Relaxed surfaces of CdZnAl4O8 (F-43m)

Miller indices refer to the conventional cell with roughly a = 8.2 Å. A slab's termination, or an adsorbate's site, needn't be the most stable one. Unless it was free, the lattice is the bulk crystal's, which may come from another functional.

A (100) slab (24 Al, 6 Cd, 48 O and 6 Zn atoms), relaxed in r2SCAN:
84
Lattice="8.2372 0 0 0 8.2372 0 0 0 26.7358" pbc="T T F"
Cd 0 0 7.404
O 6.855 1.383 7.701
O 1.382 6.855 7.701
O 3.233 0.817 8.149
O 0.817 3.232 8.148
O 7.42 5.005 8.148
O 5.004 7.42 8.149
Al 5.057 1.082 8.286
Al 7.156 3.181 8.285
Al 1.081 5.056 8.285
Al 3.181 7.155 8.286
O 5.255 2.985 8.379
O 2.983 5.252 8.379
Zn 2.116 2.116 9.033
Zn 6.121 6.121 9.033
O 5.415 1.162 10.105
O 7.078 2.825 10.106
O 1.159 5.412 10.106
O 2.822 7.075 10.105
Al 5.124 3.116 10.191
Al 3.113 5.121 10.191
O 0.888 0.883 10.393
O 3.193 3.188 10.399
O 5.044 5.05 10.399
O 7.349 7.354 10.393
Al 7.217 1.025 10.468
Al 1.02 7.213 10.468
Cd 4.119 0 11.242
Cd 0 4.119 11.251
O 5.031 3.205 12.183
O 3.207 5.033 12.183
O 7.335 0.899 12.302
Al 3.095 3.077 12.31
Al 5.142 5.16 12.31
O 0.902 7.338 12.302
Al 1.063 1.043 12.381
Al 7.174 7.194 12.381
O 2.942 1.172 12.516
O 1.196 2.918 12.478
O 7.042 5.319 12.478
O 5.295 7.065 12.516
Zn 6.108 2.059 13.368
Zn 2.129 6.178 13.368
O 2.942 2.946 14.219
O 5.295 5.291 14.219
O 1.196 1.201 14.258
O 7.042 7.037 14.258
Al 3.095 1.041 14.426
Al 1.063 3.076 14.354
O 7.335 3.22 14.433
O 0.902 5.017 14.433
Al 7.174 5.161 14.354
Al 5.142 7.196 14.426
O 5.031 0.914 14.553
O 3.207 7.323 14.553
Cd 0 0 15.484
Cd 4.119 4.119 15.493
O 3.193 0.931 16.337
Al 7.217 3.094 16.268
O 0.888 3.236 16.342
O 7.349 5.002 16.342
Al 1.02 5.143 16.268
O 5.044 7.306 16.337
Al 5.124 1.003 16.545
Al 3.113 7.235 16.545
O 7.078 1.294 16.63
O 5.415 2.956 16.631
O 2.822 5.281 16.631
O 1.159 6.944 16.63
Zn 2.116 2.003 17.703
Zn 6.121 6.234 17.703
O 5.255 1.133 18.357
O 2.983 7.104 18.357
Al 7.156 0.937 18.45
Al 5.057 3.037 18.45
Al 3.181 5.2 18.45
Al 1.081 7.3 18.45
O 0.817 0.887 18.587
O 3.233 3.302 18.587
O 5.004 4.936 18.587
O 7.42 7.351 18.587
O 6.855 2.736 19.035
O 1.382 5.501 19.035
Cd 0 4.119 19.332

A (100) slab (12 Al, 3 Cd, 24 O and 3 Zn atoms), relaxed in r2SCAN with the first 14 atoms held:
42
Lattice="5.8246 0 0 0 5.8246 0 0 0 25.8263" pbc="T T F"
Cd 2.912 2.912 11.309
O 1.286 0 12.218
O 4.538 0 12.218
Al 0 1.464 12.344
Al 0 4.361 12.344
O 1.224 2.912 12.503
O 4.601 2.912 12.503
Zn 2.912 0 13.368
O 0 1.689 14.233
O 0 4.136 14.233
Al 1.449 2.912 14.392
Al 4.376 2.912 14.392
O 2.912 1.626 14.518
O 2.912 4.199 14.518
Cd 0 0 6.949
O 1.701 0 8.234
O 4.123 0 8.234
O 1.698 2.912 8.152
O 4.127 2.912 8.152
Al 2.912 1.523 8.365
Al 2.912 4.302 8.365
Zn 0 2.912 9.147
O 2.912 1.184 10.136
O 2.912 4.641 10.136
Al 1.434 0 10.312
Al 4.391 0 10.312
O 0 1.28 10.357
O 0 4.544 10.357
Cd 0 0 15.452
O 1.621 2.912 16.335
O 4.203 2.912 16.335
O 1.726 0 16.548
O 4.098 0 16.548
Al 2.912 1.485 16.506
Al 2.912 4.339 16.506
Zn 0 2.912 17.676
Al 1.402 0 18.356
Al 4.423 0 18.356
O 2.912 1.182 18.421
O 2.912 4.643 18.421
O 0 1.192 18.516
O 0 4.633 18.516

A (311) slab (20 Al, 5 Cd, 40 O and 5 Zn atoms), relaxed in r2SCAN with the first 28 atoms held:
70
Lattice="5.8246 0 0 -2.9123 9.659 0 0 0 26.7981" pbc="T T F"
O 2.912 4.186 11.06
O -1.224 9.15 11.173
O 1.224 9.15 11.173
Al 2.912 0.869 11.647
O 1.626 2.246 12.157
O 4.199 2.246 12.157
O 0 7.305 12.216
O 2.912 7.127 12.447
Cd 0 5.269 12.576
Al 2.912 3.517 12.895
Al -1.449 8.344 12.882
Al 1.449 8.344 12.882
Zn 0 1.756 13.197
O 0 9.519 13.26
O 2.912 9.454 13.544
O 1.689 4.759 13.656
O 4.136 4.759 13.656
Al 2.912 6.138 14.13
O -1.626 7.515 14.641
O 1.626 7.515 14.641
O 2.912 2.915 14.7
O 0 2.737 14.931
Cd 2.912 0.878 15.06
Al 1.464 3.954 15.366
Al 4.361 3.954 15.366
Al 2.912 8.785 15.378
O 2.912 5.128 15.743
Zn 0 7.025 15.681
O 4.285 1.996 7.174
Cd 2.943 4.067 7.276
O 2.858 6.184 7.301
O -0.04 6.272 7.557
Al -1.584 7.16 8.003
Al 1.498 7.235 8.015
O 2.93 8.42 8.081
Al -0.334 2.755 8.179
Zn 3.403 0.755 8.333
O 1.149 3.718 8.43
O 0.13 8.581 8.569
O 4.459 4.051 8.832
Al -0.013 5.283 9.191
O 1.289 6.564 9.742
O -0.087 1.954 9.754
O -1.283 6.652 9.762
O 2.899 1.851 9.945
Cd 2.936 9.454 9.935
Al 1.461 3.002 10.42
Al 4.344 3.109 10.511
Al 0.006 7.914 10.453
O 0.09 4.207 10.732
Zn 2.915 6.122 10.806
O -0.005 5.041 15.948
O 1.205 0.374 16.04
O 4.624 0.378 16.094
Al -0.024 1.684 16.678
O 1.28 3.05 17.074
O 4.558 3.132 17.141
O 2.918 8.165 17.155
O -0.263 7.824 17.427
Al 0.086 4.394 17.746
Al -1.424 9.284 17.692
Cd 3.226 6.148 17.766
Zn 2.916 2.376 17.866
Al 1.598 9.227 18.147
O 2.943 0.562 18.276
O 0.1 0.742 18.294
O 1.42 5.343 18.414
O -0.907 5.487 18.794
Al 0.407 6.751 18.799
O 1.37 8.023 19.423

A (110) slab (32 Al, 8 Cd, 64 O and 8 Zn atoms), relaxed in r2SCAN with the first 44 atoms held:
112
Lattice="8.2372 0 0 0 11.6492 0 0 0 26.0441" pbc="T T F"
Zn 6.178 0 11.566
O 2.925 1.224 11.566
Al 1.035 1.449 11.566
O 7.328 1.626 11.566
Cd 4.119 2.912 11.566
O 7.328 4.199 11.566
Al 1.035 4.376 11.566
O 2.925 4.601 11.566
Zn 6.178 5.825 11.566
O 2.925 7.048 11.566
Al 1.035 7.273 11.566
O 7.328 7.451 11.566
Cd 4.119 8.737 11.566
O 7.328 10.023 11.566
Al 1.035 10.201 11.566
O 2.925 10.426 11.566
O 1.194 0 12.79
O 1.194 5.825 12.79
O 0.91 2.912 12.852
O 0.91 8.737 12.852
Al 3.084 0 13.015
Al 7.202 2.912 13.03
Al 3.084 5.825 13.015
Al 7.202 8.737 13.03
O 5.028 0 13.192
O 5.028 5.825 13.192
O 5.313 2.912 13.255
O 5.313 8.737 13.255
Cd 0 0 14.478
O 3.209 1.286 14.478
Al 5.154 1.464 14.478
O 7.043 1.689 14.478
Zn 2.059 2.912 14.478
O 7.043 4.136 14.478
Al 5.154 4.361 14.478
O 3.209 4.538 14.478
Cd 0 5.825 14.478
O 3.209 7.111 14.478
Al 5.154 7.288 14.478
O 7.043 7.513 14.478
Zn 2.059 8.737 14.478
O 7.043 9.961 14.478
Al 5.154 10.186 14.478
O 3.209 10.363 14.478
O 1.758 5.95 6.641
O 0.578 2.15 7.239
O 5.401 2.834 7.388
O 5.022 5.823 7.444
Al 3.217 5.815 7.454
Al 7.206 2.73 7.572
Cd 0.275 5.927 8.12
Cd 0.164 0.096 8.32
Zn 1.971 2.816 8.497
O 7.18 4.175 8.634
Al 5.227 4.347 8.572
O 3.216 4.462 8.687
O 7.068 7.358 8.741
O 6.948 10.14 8.699
O 3.288 1.42 8.82
Al 5.047 1.687 8.844
Al 5.33 7.037 8.82
O 3.329 7.123 8.763
O 3.442 10.302 8.753
O 6.897 1.541 8.895
Zn 2.412 8.761 9.032
Al 5.22 10.242 9.06
O 5.332 8.635 9.81
O 5.373 3.086 9.935
O 5.008 0.102 9.997
O 5.011 5.728 10.024
Al 7.286 8.699 9.955
Al 3.049 0.069 10.052
Al 7.246 2.943 10.185
Al 3.057 5.76 10.159
O 1.178 11.624 10.236
O 0.913 2.9 10.295
O 1.172 5.834 10.263
O 0.941 8.751 10.255
O 5.032 0.012 15.749
O 5.297 2.937 15.808
O 5.059 5.811 15.789
O 5.29 8.728 15.781
Al 7.176 8.801 15.886
Al 3.128 11.618 15.86
O 0.889 2.81 16.047
Al 7.167 2.844 15.992
O 0.893 8.834 16.02
Al 3.168 5.862 16.089
O 1.254 11.476 16.109
O 1.213 5.927 16.234
Al 1.102 4.319 16.984
Zn 6.531 5.801 17.012
O 2.779 1.371 17.15
Al 0.929 1.225 17.2
O 7.407 1.493 17.224
Al 1.212 7.525 17.224
O 7.561 4.259 17.291
O 2.829 4.422 17.345
O 2.949 7.203 17.303
O 7.447 7.439 17.281
O 7.335 10.1 17.357
O 3.061 10.386 17.41
Zn 6.09 0.097 17.547
Al 1.108 10.214 17.473
Cd 4.283 2.817 17.724
Cd 4.394 8.634 17.924
Al 3.087 0.182 18.472
O 0.904 8.738 18.6
Al 7.336 8.747 18.59
O 1.283 0.078 18.656
O 4.697 0.762 18.805
O 5.877 8.612 19.403

A (210) slab (24 Al, 6 Cd, 48 O and 6 Zn atoms), relaxed in r2SCAN with the first 30 atoms held:
84
Lattice="8.2372 0 0 -4.1186 9.2095 0 0 0 25.1915" pbc="T T F"
O 2.925 4.218 10.634
Cd 0 7.368 10.874
O 7.043 1.308 11.114
Al 5.154 1.379 11.327
Al 3.084 5.979 11.337
O 5.028 6.147 11.281
O 1.194 5.766 11.408
O 3.209 1.435 11.495
Zn -2.059 4.605 11.795
O 3.209 7.774 12.094
O 1.194 3.444 12.182
O 5.028 3.062 12.309
Al 3.084 3.23 12.253
Al -3.084 7.83 12.262
O -1.194 7.902 12.476
Cd 0 1.842 12.716
O 2.925 4.992 12.956
O 5.028 0.622 13.122
O 1.194 0.24 13.25
Al 3.084 0.453 13.179
Al 1.035 5.063 13.169
O -0.91 5.119 13.337
Zn 2.059 8.289 13.637
O 3.209 2.249 13.936
O -2.925 7.128 14.024
Al 5.154 2.305 14.104
Al -1.035 6.914 14.095
O 0.91 6.746 14.151
O 7.043 2.376 14.318
Cd 4.119 5.526 14.558
O 1.387 2.072 6.553
Cd 0.59 0.329 7.26
O 0.918 8.185 7.538
Al 0.896 3.213 7.699
O -0.859 3.458 7.873
O -2.589 7.74 7.893
Al -0.838 7.986 7.991
O 1.821 4.648 8.099
Zn 1.703 6.544 8.241
O 3.37 0.413 8.639
Al 5.226 0.44 8.674
O 7.117 0.566 8.671
O 5.248 5.305 8.703
Cd 3.827 3.678 8.753
Al -1.33 4.89 8.769
O -0.47 6.433 8.816
O 5.306 2.164 9.422
Al 4.918 6.915 9.416
Al 7.211 2.277 9.488
O 0.919 2.483 9.457
O 3.105 7.002 9.608
Zn 2.077 0.924 10.027
O -0.817 4.082 10.298
O 1.25 8.966 10.349
O -3.225 8.569 10.425
Al 3.104 8.765 10.476
Al 1.079 4.083 10.552
O -1.162 8.699 14.823
O 0.906 4.261 14.872
O 5.367 3.95 14.968
Al -3.051 8.756 14.986
O 3.247 8.854 15.024
Al -0.953 4.103 15.108
Zn 2.005 2.752 15.517
O -0.925 5.925 15.793
O 0.88 1.21 15.911
O 5.273 1.551 15.879
Al 7.154 1.461 16.011
Al 0.963 6.04 16.214
O 2.973 6.186 16.199
Al 2.916 7.983 16.605
O -1.22 3.176 16.699
Al 5.176 3.286 16.691
O -3.271 7.907 16.683
O 3.361 3.178 16.774
O 1.174 7.74 16.781
Cd 3.898 0.141 16.959
Zn -2.354 6.253 17.069
Al 3.024 4.787 17.41
Al 0.911 0.332 17.549
O 7.356 0.341 17.526
O 1.333 5.007 17.62
O 4.841 4.836 17.717
O 2.373 0.443 18.35
